Relaxed point defects in YTbLi2Te4 (P2/m)

Each is one defect in a periodic cell, named by the atoms that it adds and removes. Nearby atoms may have rearranged, and its site needn't be the most stable one. Unless it was free, the lattice is the bulk crystal's, which may come from another functional.

One Te vacancy (Li16Tb8Te31Y8, charge +2), loosely relaxed in r2SCAN+rVV10:
63
Lattice="1.328 8.6851 -7.327 1.328 -8.6851 -7.327 -14.3427 0 0.029" pbc="T T T"
Te -6.528 -0.001 -13.717
Tb -1.331 -0.001 -12.693
Te -3.255 -2.181 -11.827
Te -3.256 2.177 -11.826
Li -5.17 -4.343 -10.972
Li -5.192 0.002 -11.032
Li -5.172 4.339 -10.971
Li 1.746 -2.438 -10.866
Li 1.752 2.443 -10.87
Te -7.202 -2.1 -10.122
Te 0.168 0.001 -10.096
Te -7.199 2.098 -10.12
Te 0.014 -4.446 -10.035
Te 0.013 4.444 -10.035
Li -1.678 -2.165 -9.261
Li -1.681 2.17 -9.259
Tb -9.05 -4.354 -9.23
Tb -9.05 4.35 -9.23
Tb -8.957 -0.002 -8.841
Te -11.058 -2.156 -8.254
Te -3.862 -0.001 -8.346
Te -11.055 2.154 -8.253
Te -3.854 -4.385 -8.246
Te -3.855 4.379 -8.245
Te -11.027 -6.563 -8.103
Te -11.028 6.56 -8.102
Y -5.768 -2.205 -7.367
Y -5.767 2.2 -7.364
Y -5.85 -6.528 -7.3
Y 1.322 -4.354 -7.334
Y 1.307 -0.001 -7.312
Y 1.321 4.35 -7.333
Y -5.85 6.524 -7.299
Te -0.649 -2.18 -6.452
Te -0.65 2.176 -6.452
Te -0.579 -6.568 -6.364
Te -7.783 -4.299 -6.415
Te -7.783 4.294 -6.415
Te -0.583 6.563 -6.364
Te -7.687 -0.004 -6.255
Li -9.645 -6.155 -5.518
Tb -2.696 -0.002 -5.547
Li -9.647 6.149 -5.517
Tb -2.637 -4.355 -5.409
Li -9.996 -2.204 -5.355
Li -10 2.2 -5.351
Tb -2.637 4.351 -5.407
Te -11.758 -4.405 -4.566
Te -4.569 -2.174 -4.556
Te -11.751 -0.003 -4.565
Te -4.569 2.168 -4.556
Te -11.762 4.4 -4.563
Li -13.643 -2.201 -3.673
Li -13.642 2.198 -3.67
Li -6.433 -0.002 -3.532
Te -1.329 0 -2.864
Te -8.428 -2.185 -2.787
Te -8.428 2.181 -2.788
Li -3.163 -2.15 -1.869
Tb -10.351 -0.003 -1.923
Li -3.161 2.151 -1.867
Te -5.185 -0.003 -0.882
Y -0.141 -0.003 -0.309

One Tb vacancy (Li16Tb7Te32Y8, charge -3), loosely relaxed in r2SCAN+rVV10:
63
Lattice="1.328 8.6851 -7.327 1.328 -8.6851 -7.327 -14.3427 0 0.029" pbc="T T T"
Y -11.627 0.001 -14.551
Te -6.471 0.001 -13.738
Tb -1.306 0.002 -12.73
Li -8.73 -2.076 -12.572
Li -8.727 2.073 -12.575
Te -10.459 0.003 -11.873
Te -3.238 -2.167 -11.85
Te -3.241 2.169 -11.849
Li -12.232 -2.074 -10.977
Li -12.227 2.083 -10.974
Li -5.311 -4.272 -10.889
Li -5.373 0 -10.869
Li -5.312 4.276 -10.891
Te 0.063 -4.328 -10.066
Te -7.073 -2.188 -10.136
Te 0.027 0.009 -10.053
Te -7.071 2.19 -10.137
Te 0.065 4.336 -10.067
Tb -9.024 -4.223 -9.241
Li -1.74 -2.175 -9.236
Li -1.745 2.188 -9.233
Tb -9.023 4.226 -9.241
Te -11.023 -6.508 -8.205
Te -3.87 -4.326 -8.209
Te -11.042 -2.156 -8.223
Te -3.858 0.002 -8.221
Te -11.039 2.16 -8.218
Te -3.867 4.331 -8.208
Te -11.023 6.513 -8.204
Y -5.931 -2.109 -7.354
Y -5.931 2.112 -7.353
Y -5.848 -6.495 -7.32
Y -12.967 -4.31 -7.308
Y -12.91 0.002 -7.35
Y -12.966 4.311 -7.309
Y -5.846 6.5 -7.32
Te -0.662 -6.515 -6.464
Te -0.663 6.514 -6.465
Te -7.809 -4.34 -6.409
Te -0.643 -2.147 -6.44
Te -0.645 2.15 -6.437
Te -7.802 4.344 -6.409
Te -7.778 0.001 -6.3
Li -9.891 -2.094 -5.517
Li -9.899 2.099 -5.511
Tb -2.632 -4.334 -5.403
Tb -2.652 0.002 -5.379
Tb -2.633 4.338 -5.401
Te -11.741 -4.308 -4.576
Te -11.76 0.001 -4.568
Te -11.745 4.309 -4.572
Te -4.574 -2.189 -4.516
Te -4.574 2.191 -4.515
Li -6.535 0.002 -3.77
Li -13.672 -2.175 -3.625
Li -13.675 2.176 -3.626
Te -8.452 -2.168 -2.77
Te -8.452 2.174 -2.771
Te -1.255 0.004 -2.734
Li -3.036 -2.183 -1.945
Tb -10.375 0.002 -1.897
Li -3.036 2.192 -1.943
Te -5.208 0.004 -0.902

One Y vacancy (Li16Tb8Te32Y7, charge -3), loosely relaxed in r2SCAN+rVV10:
63
Lattice="1.328 8.6851 -7.327 1.328 -8.6851 -7.327 -14.3427 0 0.029" pbc="T T T"
Te -6.472 0.002 -13.716
Tb -1.202 0.001 -12.788
Li -8.787 -2.098 -12.703
Li -8.778 2.093 -12.709
Te -3.24 -2.149 -11.854
Te -10.453 0.002 -11.881
Te -3.241 2.15 -11.854
Li -12.29 -2.078 -11.07
Li -12.291 2.085 -11.065
Li -5.193 0.001 -10.946
Te 0.071 -4.318 -10.068
Te -7.102 -2.178 -10.124
Te 0.05 0.005 -10.056
Te -7.1 2.181 -10.122
Te 0.063 4.323 -10.067
Tb -9.077 0.001 -9.299
Tb -9.084 -4.382 -9.217
Li -1.716 -2.171 -9.243
Li -1.721 2.177 -9.241
Tb -9.086 4.385 -9.216
Te -11.032 -6.524 -8.186
Te -3.893 -4.331 -8.236
Te -11.034 -2.171 -8.163
Te -3.877 0.001 -8.24
Te -11.036 2.174 -8.166
Te -3.892 4.334 -8.234
Te -11.034 6.526 -8.185
Y -5.845 -6.511 -7.318
Y 1.326 -4.443 -7.329
Y -5.848 -2.163 -7.318
Y 1.327 0.001 -7.332
Y -5.846 2.165 -7.317
Y 1.326 4.445 -7.331
Y -5.845 6.513 -7.316
Te -0.654 -2.171 -6.466
Te -0.654 2.171 -6.468
Te -0.656 -6.525 -6.444
Te -7.795 -4.335 -6.395
Te -7.805 0.002 -6.386
Te -7.794 4.336 -6.395
Te -0.653 6.529 -6.444
Tb -2.599 -4.382 -5.416
Li -9.969 -2.174 -5.391
Li -9.969 2.174 -5.392
Tb -2.598 4.386 -5.414
Tb -2.606 0.001 -5.33
Te -11.753 -4.319 -4.565
Te -11.739 0 -4.581
Te -11.759 4.32 -4.563
Te -4.584 -2.179 -4.513
Te -4.583 2.18 -4.511
Li -6.507 -4.341 -3.651
Li -6.492 -0.001 -3.681
Li -6.508 4.342 -3.651
Li 0.599 -2.087 -3.569
Li 0.608 2.089 -3.571
Te -8.445 -2.148 -2.78
Te -1.234 0.004 -2.759
Te -8.446 2.15 -2.781
Li -2.906 -2.083 -1.924
Li -2.898 2.1 -1.929
Tb -10.483 -0.001 -1.845
Te -5.213 0.001 -0.909

One interstitial Tb atom (Li16Tb9Te32Y8, charge +3), loosely relaxed in r2SCAN+rVV10:
65
Lattice="1.328 8.6851 -7.327 1.328 -8.6851 -7.327 -14.3427 0 0.029" pbc="T T T"
Te -6.313 -0.017 -13.814
Tb -1.229 -0.011 -12.715
Te -10.148 -0.105 -12.026
Te -3.168 -2.205 -11.892
Te -3.175 2.167 -11.877
Li -11.506 2.161 -11.462
Li -4.977 -0.061 -10.97
Li -12.341 -2.315 -10.943
Te -6.969 -2.157 -10.172
Te 0.157 -4.418 -10.089
Te -6.97 2.171 -10.085
Te 0.038 -0.264 -10.017
Te 0.039 4.607 -10.024
Li 0.76 2.174 -9.72
Tb -8.897 -4.333 -9.352
Li -1.754 -2.326 -9.178
Tb -8.93 -0.047 -9.214
Li -2.073 2.171 -9.161
Tb -8.937 4.389 -9.214
Te -11.07 2.166 -8.48
Te -10.945 -6.518 -8.314
Te -10.912 -2.196 -8.273
Te -3.772 0.012 -8.255
Te -3.774 4.327 -8.258
Te -10.911 6.55 -8.272
Te -3.723 -4.326 -8.245
Y -5.643 -6.513 -7.414
Y -12.961 -4.333 -7.392
Y -5.683 -2.126 -7.375
Y -5.683 6.467 -7.376
Y -12.907 -0.08 -7.302
Y -5.715 2.171 -7.261
Y -12.908 4.424 -7.301
Te -0.553 2.162 -6.587
Te -7.636 -4.323 -6.487
Te -0.53 -2.203 -6.391
Te -7.723 0.006 -6.441
Te -7.719 4.331 -6.445
Te -0.529 6.556 -6.389
Te -0.452 -6.521 -6.255
Tb -9.586 -6.513 -5.543
Li -9.747 -1.966 -5.503
Li -9.746 6.295 -5.502
Tb -2.555 -4.333 -5.39
Tb -2.522 0.002 -5.429
Li -9.826 2.165 -5.443
Tb -2.517 4.34 -5.432
Te -11.485 -4.247 -4.699
Te -4.497 -2.139 -4.563
Te -11.647 0.034 -4.622
Te -11.644 4.3 -4.622
Te -4.448 2.169 -4.519
Li 0.683 2.169 -3.862
Li -6.356 0.015 -3.663
Li -6.356 4.326 -3.664
Li -6.306 -4.287 -3.638
Li -13.665 -2.033 -3.618
Te -8.292 2.172 -2.858
Te -8.296 -2.185 -2.849
Te -1.169 0.073 -2.766
Tb -10.221 -0.01 -2.026
Li -3.079 -2.016 -1.853
Li -2.99 2.171 -1.881
Te -5.049 -0.014 -0.917
Y -14.289 -0.014 -0.067

One interstitial Y atom (Li16Tb8Te32Y9, charge +3), loosely relaxed in r2SCAN+rVV10:
65
Lattice="1.328 8.6851 -7.327 1.328 -8.6851 -7.327 -14.3427 0 0.029" pbc="T T T"
Te -6.322 -0.01 -13.811
Tb -1.228 -0.01 -12.715
Te -10.153 -0.092 -12.023
Te -3.163 -2.203 -11.888
Te -3.175 2.167 -11.875
Li -11.536 2.164 -11.433
Li -4.972 -0.051 -10.967
Li -12.34 -2.325 -10.947
Te -6.97 -2.156 -10.17
Te 0.161 -4.423 -10.096
Te -6.973 2.171 -10.092
Te 0.066 -0.275 -10.029
Te 0.066 4.616 -10.029
Li 0.717 2.171 -9.662
Tb -8.897 -4.332 -9.351
Li -1.74 -2.327 -9.191
Tb -8.931 -0.046 -9.216
Li -2.125 2.169 -9.15
Tb -8.937 4.388 -9.215
Te -11.062 2.167 -8.469
Te -10.934 -6.52 -8.31
Te -3.724 -4.326 -8.25
Te -10.907 -2.195 -8.268
Te -3.77 0.005 -8.262
Te -3.773 4.332 -8.259
Te -10.907 6.548 -8.27
Y -5.638 -6.516 -7.413
Y -12.957 -4.338 -7.389
Y -5.686 -2.132 -7.372
Y -5.685 6.476 -7.369
Y -12.901 -0.085 -7.299
Y -5.713 2.168 -7.265
Y -12.9 4.427 -7.3
Te -0.551 2.167 -6.61
Te -7.643 -4.33 -6.486
Te -0.531 -2.201 -6.402
Te -7.721 0.007 -6.444
Te -7.719 4.332 -6.448
Te -0.528 6.551 -6.4
Te -0.458 -6.522 -6.27
Y -9.598 -6.514 -5.542
Li -9.746 -1.983 -5.497
Li -9.749 6.315 -5.497
Tb -2.553 -4.335 -5.39
Tb -2.523 0.006 -5.432
Li -9.82 2.166 -5.429
Tb -2.519 4.336 -5.433
Te -11.487 -4.255 -4.692
Te -4.494 -2.141 -4.565
Te -11.646 0.031 -4.619
Te -11.646 4.303 -4.625
Te -4.452 2.17 -4.522
Li 0.697 2.168 -3.873
Li -6.354 0.005 -3.669
Li -6.356 4.337 -3.671
Li -6.301 -4.293 -3.636
Li -13.666 -2.023 -3.621
Te -8.286 2.169 -2.857
Te -8.298 -2.186 -2.841
Te -1.169 0.079 -2.771
Tb -10.22 -0.013 -2.023
Li -3.067 -2.017 -1.868
Li -2.995 2.172 -1.883
Te -5.049 -0.015 -0.917
Y -14.286 -0.008 -0.065

Te in place of one Li atom (Li15Tb8Te33Y8, charge +1), loosely relaxed in r2SCAN+rVV10:
64
Lattice="1.328 8.6851 -7.327 1.328 -8.6851 -7.327 -14.3427 0 0.029" pbc="T T T"
Te -6.517 -0.016 -13.669
Tb -1.274 0.022 -12.81
Li -8.705 2.167 -12.678
Te -3.206 -2.152 -11.839
Te -10.547 0.069 -11.848
Te -3.195 2.15 -11.809
Li -12.31 -2.117 -11.008
Li -5.157 -0.025 -10.971
Te 1.39 2.414 -10.986
Li -5.157 -4.346 -10.935
Te 0.148 -4.198 -10.173
Te -7.102 -2.166 -10.089
Te -7.117 2.162 -10.121
Te -0.02 0.039 -10.006
Te -0.103 4.484 -9.858
Tb -8.993 -4.342 -9.154
Li -2.006 -2.503 -9.16
Tb -9.046 -0.008 -9.213
Tb -9.033 4.317 -9.182
Li -2.014 2.135 -9.084
Te -11.008 -6.523 -8.18
Te -3.914 -4.374 -8.169
Te -11.023 -2.18 -8.152
Te -3.871 -0.03 -8.24
Te -3.892 4.341 -8.24
Te -11.025 6.495 -8.168
Te -10.882 2.144 -7.922
Y 1.313 -4.391 -7.398
Y -5.837 -2.192 -7.268
Y -5.843 2.151 -7.318
Y -5.88 6.491 -7.278
Y -5.88 -6.511 -7.246
Y -12.937 -0.012 -7.191
Te -0.863 -6.572 -7.123
Y -12.906 4.319 -7.136
Te -0.644 -2.211 -6.503
Te -0.657 6.518 -6.509
Te -7.79 -0.01 -6.371
Te -0.627 2.158 -6.44
Te -7.807 4.313 -6.356
Te -7.842 -4.337 -6.326
Li -9.792 -1.985 -5.456
Tb -2.468 -4.495 -5.401
Tb -2.637 -0.053 -5.427
Tb -2.646 4.345 -5.445
Li -9.85 6.439 -5.419
Li -9.91 2.185 -5.254
Te -11.897 -4.357 -4.526
Te -4.489 -2.258 -4.507
Te -11.706 -0.012 -4.503
Te -4.558 2.147 -4.517
Te -11.715 4.385 -4.467
Li -13.597 -2.099 -3.704
Li -6.483 -0.062 -3.667
Li -6.467 -4.333 -3.649
Li -13.662 2.185 -3.641
Te -8.451 -2.205 -2.779
Te -1.151 -0.111 -2.847
Te -8.41 2.159 -2.735
Li -2.762 2.182 -2.409
Li -3.338 -1.712 -1.862
Tb -10.334 -0.02 -1.847
Te -5.309 -0.009 -0.893
Y -14.335 0.006 0.007

Te in place of one Li atom (Li15Tb8Te33Y8, charge +3), loosely relaxed in r2SCAN+rVV10:
64
Lattice="1.328 8.6851 -7.327 1.328 -8.6851 -7.327 -14.3427 0 0.029" pbc="T T T"
Te -6.515 -0.035 -13.705
Li -8.51 2.177 -12.794
Tb -1.409 -0.041 -12.75
Te -10.45 0.023 -11.894
Te -3.265 -2.195 -11.822
Te -3.255 2.168 -11.805
Li -12.346 -2.274 -10.964
Li -5.179 0.003 -10.981
Te -12.345 2.175 -10.962
Te -7.101 2.172 -10.155
Te 0.003 -4.357 -10.054
Te -7.092 -2.193 -10.137
Te 0.103 0.017 -10.072
Te 0.088 4.316 -10.064
Tb -9.03 -4.355 -9.211
Tb -8.954 -0.041 -9.207
Li -1.848 2.169 -9.167
Tb -8.956 4.377 -9.206
Li -1.978 -2.406 -9.119
Te -3.842 -0.033 -8.257
Te -11.045 2.166 -8.258
Te -3.841 4.371 -8.257
Te -11.042 -6.52 -8.2
Te -3.898 -4.398 -8.217
Te -11.024 -2.16 -8.19
Te -11.026 6.504 -8.192
Y 1.336 -4.312 -7.431
Y -5.778 2.169 -7.39
Y -5.842 -2.174 -7.314
Y -5.84 6.51 -7.313
Y -5.906 -6.515 -7.241
Y -13.015 -0.035 -7.198
Y -13.018 4.373 -7.199
Te -0.64 -6.517 -6.372
Te -7.844 -4.314 -6.375
Te -0.662 -2.181 -6.441
Te -7.789 0.049 -6.417
Te -0.648 2.163 -6.432
Te -7.789 4.288 -6.417
Te -0.661 6.529 -6.445
Li -9.708 -1.941 -5.516
Li -9.716 6.279 -5.512
Tb -2.737 -4.303 -5.425
Tb -2.662 0.004 -5.42
Tb -2.658 4.333 -5.421
Li -9.808 2.171 -5.199
Te -11.785 -4.359 -4.564
Te -11.687 0.01 -4.575
Te -4.607 2.166 -4.565
Te -11.693 4.322 -4.573
Te -4.591 -2.151 -4.497
Li -6.504 -4.348 -3.653
Li 0.662 -2.065 -3.669
Li -6.505 0.021 -3.654
Li 0.665 2.171 -3.668
Li -6.506 4.314 -3.654
Te -8.419 -2.151 -2.808
Te -1.321 0.018 -2.732
Te -8.403 2.165 -2.742
Li -3.204 2.172 -2.108
Tb -10.357 0.007 -1.886
Li -3.297 -1.937 -1.796
Te -5.224 0.049 -0.891
Y 0.007 -0.034 -0.106

Te in place of one Li atom (Li15Tb8Te33Y8, charge -1), loosely relaxed in r2SCAN+rVV10:
64
Lattice="1.328 8.6851 -7.327 1.328 -8.6851 -7.327 -14.3427 0 0.029" pbc="T T T"
Te -6.467 -0.041 -13.746
Tb -1.281 -0.041 -12.737
Te -10.275 2.765 -11.971
Te -10.408 -0.419 -11.908
Te -3.225 -2.209 -11.84
Te -3.209 2.14 -11.844
Li 1.915 -2.298 -10.964
Li -5.174 -0.034 -11.024
Li -5.181 4.3 -11.01
Li 1.672 2.036 -10.83
Te -7.045 -2.22 -10.137
Te -6.956 2.106 -10.116
Te 0.093 -4.372 -9.96
Te 0.026 -0.075 -10.033
Te 0.064 4.284 -10.049
Tb -9.043 4.249 -9.51
Tb -8.968 -0.005 -9.308
Tb -9.009 -4.384 -9.228
Li -1.778 -2.238 -9.218
Li -1.789 2.121 -9.204
Te -11.043 -6.569 -8.398
Te -10.99 -2.184 -8.283
Te -3.853 -4.392 -8.239
Te -3.822 -0.029 -8.231
Te -10.987 2.116 -8.181
Te -3.79 4.336 -8.19
Te -10.988 6.485 -8.193
Y -5.849 -6.547 -7.296
Y -5.794 -2.21 -7.336
Y -12.962 -0.049 -7.298
Y -5.763 2.182 -7.338
Y -12.943 4.31 -7.297
Y -5.815 6.485 -7.323
Y -12.933 8.664 -7.301
Y -12.833 -4.427 -7.089
Te -0.677 -6.576 -6.483
Te -0.662 -2.198 -6.481
Te -7.732 0.007 -6.451
Te -7.814 4.308 -6.533
Te -0.629 6.477 -6.461
Te -7.802 -4.345 -6.408
Te -0.621 2.138 -6.447
Li -9.542 -1.928 -5.655
Li -9.804 2.296 -5.472
Li -9.79 6.366 -5.492
Tb -2.594 -4.375 -5.433
Tb -2.596 -0.045 -5.412
Tb -2.556 4.317 -5.312
Te -11.773 -3.078 -4.557
Te -11.648 0.254 -4.616
Te -11.698 4.322 -4.592
Te -4.541 -2.211 -4.523
Te -4.534 2.14 -4.514
Li 0.64 2.217 -3.673
Li -6.49 4.301 -3.713
Li -6.456 -0.034 -3.621
Li 0.259 -2.137 -3.427
Te -8.338 -2.186 -2.804
Te -8.369 2.15 -2.798
Te -1.323 0.002 -2.696
Li -3.108 -2.216 -1.884
Tb -10.315 -0.031 -1.907
Li -3.109 2.186 -1.897
Te -5.179 -0.02 -0.893

Te in place of one Li atom (Li15Tb8Te33Y8, charge +2, atomic moments summing to 0.6 μB), relaxed in r2SCAN+rVV10:
64
Lattice="1.328 8.6851 -7.327 1.328 -8.6851 -7.327 -14.3427 0 0.029" pbc="T T T"
Te -6.52 -0.024 -13.688
Tb -1.373 -0.007 -12.782
Li -8.562 2.173 -12.752
Te -10.455 0.026 -11.881
Te -3.25 -2.169 -11.83
Te -3.252 2.169 -11.823
Li -12.347 -2.191 -10.962
Li -5.186 0.003 -10.972
Te 1.974 2.176 -10.985
Li -5.184 4.331 -10.968
Te 0.051 -4.299 -10.095
Te -7.117 -2.168 -10.114
Te 0.092 0.025 -10.074
Te -7.117 2.172 -10.119
Te 0.084 4.306 -10.067
Tb -9.043 -4.341 -9.196
Tb -9.001 -0.013 -9.171
Li -1.846 2.169 -9.175
Tb -9.008 4.35 -9.166
Li -1.969 -2.427 -9.134
Te -3.857 -0.023 -8.251
Te -3.856 4.364 -8.252
Te -11.047 -6.52 -8.187
Te -3.931 -4.373 -8.236
Te -11.032 -2.158 -8.156
Te -11.037 6.509 -8.165
Te -10.927 2.165 -7.959
Y 1.298 -4.335 -7.414
Y -5.905 -6.515 -7.259
Y -5.851 -2.171 -7.309
Y -5.793 2.171 -7.347
Y -5.849 6.512 -7.308
Y -12.993 -0.009 -7.204
Y -12.991 4.348 -7.203
Te -0.764 -6.524 -6.66
Te -0.67 -2.174 -6.463
Te -0.667 6.525 -6.47
Te -7.847 -4.319 -6.362
Te -7.777 0.027 -6.379
Te -0.652 2.164 -6.437
Te -7.778 4.313 -6.376
Tb -2.695 -4.341 -5.459
Li -9.748 -1.944 -5.476
Li -9.762 6.31 -5.474
Tb -2.666 0.002 -5.425
Tb -2.659 4.34 -5.424
Li -9.928 2.179 -5.209
Te -11.788 -4.374 -4.552
Te -4.579 -2.179 -4.501
Te -11.748 -0.038 -4.521
Te -4.592 2.171 -4.53
Te -11.749 4.372 -4.522
Li 0.662 -2.147 -3.667
Li 0.663 2.177 -3.666
Li -6.519 0.008 -3.642
Li -6.518 4.332 -3.647
Te -8.445 -2.18 -2.788
Te -1.272 -0.034 -2.778
Te -8.435 2.17 -2.753
Li -3.046 2.177 -2.097
Tb -10.367 -0.005 -1.871
Li -3.289 -1.89 -1.81
Te -5.256 0.029 -0.908
Y -0.027 -0.011 -0.089

Te in place of one Tb atom (Li16Tb7Te33Y8, charge +1), relaxed in r2SCAN+rVV10:
64
Lattice="1.328 8.6851 -7.327 1.328 -8.6851 -7.327 -14.3427 0 0.029" pbc="T T T"
Te -6.508 -0.004 -13.736
Li -8.669 2.169 -12.8
Tb -1.331 -0.004 -12.67
Te -10.44 0.001 -11.864
Te -3.284 -2.189 -11.819
Te -3.283 2.186 -11.816
Li -5.09 -0.001 -11.028
Li -12.351 -2.176 -10.947
Li -12.352 2.175 -10.944
Te 0.064 -4.343 -10.056
Te -7.176 -2.081 -10.107
Te -7.173 2.079 -10.103
Te 0.063 4.344 -10.058
Te 0.049 -0.001 -10.044
Te -8.946 -0.002 -9.264
Tb -9.103 -4.376 -9.219
Li -1.721 -2.172 -9.232
Li -1.718 2.174 -9.231
Tb -9.105 4.369 -9.22
Te -11.052 -6.539 -8.216
Te -3.897 -4.341 -8.23
Te -11.045 -2.179 -8.231
Te -3.898 -0.001 -8.216
Te -11.042 2.174 -8.232
Te -3.898 4.329 -8.233
Te -11.052 6.537 -8.216
Y -5.86 -6.519 -7.311
Y 1.313 -4.36 -7.321
Y -5.828 -2.187 -7.276
Y -12.997 -0.002 -7.31
Y -5.833 2.178 -7.277
Y 1.313 4.355 -7.322
Y -5.858 6.511 -7.309
Te -7.865 -0.005 -6.46
Te -0.657 -6.527 -6.408
Te -7.822 -4.352 -6.385
Te -0.65 -2.173 -6.439
Te -0.65 2.168 -6.437
Te -7.822 4.343 -6.387
Te -0.655 6.523 -6.414
Li -9.99 6.513 -5.471
Tb -2.641 -4.34 -5.384
Li -10.004 -2.181 -5.44
Tb -2.61 -0.005 -5.42
Li -10.002 2.179 -5.44
Tb -2.642 4.342 -5.383
Te -11.746 -4.348 -4.582
Te -11.757 0.001 -4.578
Te -11.744 4.349 -4.586
Te -4.567 -2.136 -4.493
Te -4.565 2.13 -4.494
Li -6.342 4.181 -3.752
Li -6.344 -4.186 -3.748
Li 0.661 -2.181 -3.69
Li 0.666 2.185 -3.689
Li -6.442 -0.003 -3.409
Te -8.42 -2.197 -2.819
Te -8.417 2.193 -2.821
Te -1.269 0 -2.738
Li -3.037 -2.176 -1.887
Tb -10.357 0 -1.939
Li -3.037 2.179 -1.884
Te -5.191 -0.003 -0.849
Y -0.032 0.001 -0.034

Te in place of one Tb atom (Li16Tb7Te33Y8, charge -1), loosely relaxed in r2SCAN+rVV10:
64
Lattice="1.328 8.6851 -7.327 1.328 -8.6851 -7.327 -14.3427 0 0.029" pbc="T T T"
Te -6.468 -0.002 -13.733
Li -8.645 -2.117 -12.617
Tb -1.36 -0.003 -12.639
Li -8.654 2.112 -12.616
Te -3.231 -2.203 -11.822
Te -10.529 0.001 -11.82
Te -3.234 2.2 -11.825
Li 1.956 -2.231 -11.016
Li 1.973 2.245 -10.996
Li -5.226 -4.293 -10.939
Li -5.334 -0.002 -10.898
Li -5.247 4.273 -10.936
Te -7.045 -2.237 -10.186
Te -7.076 2.209 -10.173
Te 0.045 -4.374 -10.059
Te 0.042 4.38 -10.064
Te 0.118 0.003 -10.027
Tb -8.91 -4.402 -9.321
Tb -8.928 4.385 -9.314
Li -1.707 -2.176 -9.201
Li -1.708 2.184 -9.2
Te -9.835 -0.042 -8.887
Te -3.863 0.003 -8.261
Te -11.034 -6.559 -8.165
Te -3.84 -4.357 -8.226
Te -11.014 -2.569 -8.15
Te -3.849 4.35 -8.229
Te -11.029 6.564 -8.172
Te -11.029 2.571 -8.144
Y -5.877 -2.167 -7.428
Y -12.651 0.004 -7.445
Y -5.887 2.159 -7.426
Y -5.817 -6.523 -7.3
Y 1.208 -4.438 -7.286
Y 1.207 4.442 -7.282
Y -5.817 6.518 -7.295
Te -7.774 -4.363 -6.45
Te -0.581 -2.123 -6.451
Te -7.93 -0.009 -6.489
Te -0.705 -6.555 -6.401
Te -0.588 2.12 -6.445
Te -7.78 4.357 -6.448
Te -0.708 6.565 -6.408
Tb -2.625 -0.004 -5.452
Tb -2.647 -4.279 -5.404
Li -9.895 -2.211 -5.375
Li -9.913 2.227 -5.39
Tb -2.642 4.289 -5.411
Te -11.758 -4.328 -4.576
Te -4.613 -2.144 -4.575
Te -11.682 0.004 -4.611
Te -4.613 2.142 -4.576
Te -11.768 4.348 -4.562
Li -13.675 -2.159 -3.645
Li -13.671 2.166 -3.642
Li -6.406 -0.008 -3.505
Te -8.357 -2.091 -2.812
Te -8.351 2.076 -2.821
Te -1.291 0.005 -2.738
Li -3.103 -2.17 -1.937
Tb -10.395 0 -1.887
Li -3.106 2.176 -1.933
Te -5.159 -0.001 -0.854
Y -0.024 -0.003 -0.027

Te in place of one Tb atom (Li16Tb7Te33Y8, charge -3), relaxed in r2SCAN+rVV10:
64
Lattice="1.328 8.6851 -7.327 1.328 -8.6851 -7.327 -14.3427 0 0.029" pbc="T T T"
Y -11.67 -0.021 -14.603
Te -6.49 0.03 -13.758
Li -8.588 -2.061 -12.682
Tb -1.396 -0.076 -12.617
Li -8.781 2.101 -12.594
Te -3.199 -2.299 -11.879
Te -10.524 -0.044 -11.835
Te -3.283 2.155 -11.84
Li 1.955 -2.266 -10.912
Li -5.351 0.155 -10.9
Li -12.299 2.182 -10.825
Te -6.591 -2.308 -10.352
Te -6.978 2.398 -10.272
Te -0.027 -4.448 -10.057
Te 0.081 -0.05 -9.996
Te 0.027 4.335 -10.026
Tb -8.939 -3.745 -9.287
Tb -8.97 4.372 -9.315
Li -1.715 -2.224 -9.183
Li -1.703 2.159 -9.167
Te -9.376 -0.369 -9.098
Te -3.782 0.051 -8.267
Te -3.841 4.38 -8.259
Te -3.794 -4.402 -8.19
Te -11.02 6.563 -8.213
Te -11.087 -6.521 -8.148
Te -11.014 2.539 -8.122
Te -11.368 -2.717 -7.961
Y -12.386 -0.007 -7.584
Y -5.768 -2.129 -7.456
Y -5.879 2.185 -7.485
Y -5.889 -6.466 -7.345
Y 1.285 4.427 -7.256
Y -5.851 6.528 -7.342
Y 1.003 -4.587 -7.214
Te -7.778 -4.233 -6.479
Te -7.822 -0.025 -6.546
Te -7.779 4.351 -6.477
Te -0.668 -2.184 -6.401
Te -0.539 2.106 -6.426
Te -0.713 6.53 -6.402
Te -0.796 -6.694 -6.309
Tb -2.595 4.243 -5.46
Li -10.011 -2.267 -5.385
Tb -2.576 -0.006 -5.426
Li -9.982 2.261 -5.377
Tb -2.686 -4.319 -5.341
Te -4.609 -2.122 -4.556
Te -11.726 0.008 -4.628
Te -4.621 2.108 -4.613
Te -11.851 -4.385 -4.515
Te -11.75 4.429 -4.509
Li -6.562 -4.242 -3.655
Li 0.657 -2.184 -3.672
Li -13.667 2.164 -3.58
Li -6.408 4.188 -3.645
Li -6.564 0.093 -3.525
Te -8.436 -2.023 -2.821
Te -8.512 2.289 -2.785
Te -1.306 -0.027 -2.707
Li -3.095 -2.199 -1.905
Tb -10.439 0.119 -1.917
Li -3.15 2.108 -1.916
Te -5.208 0.024 -0.873
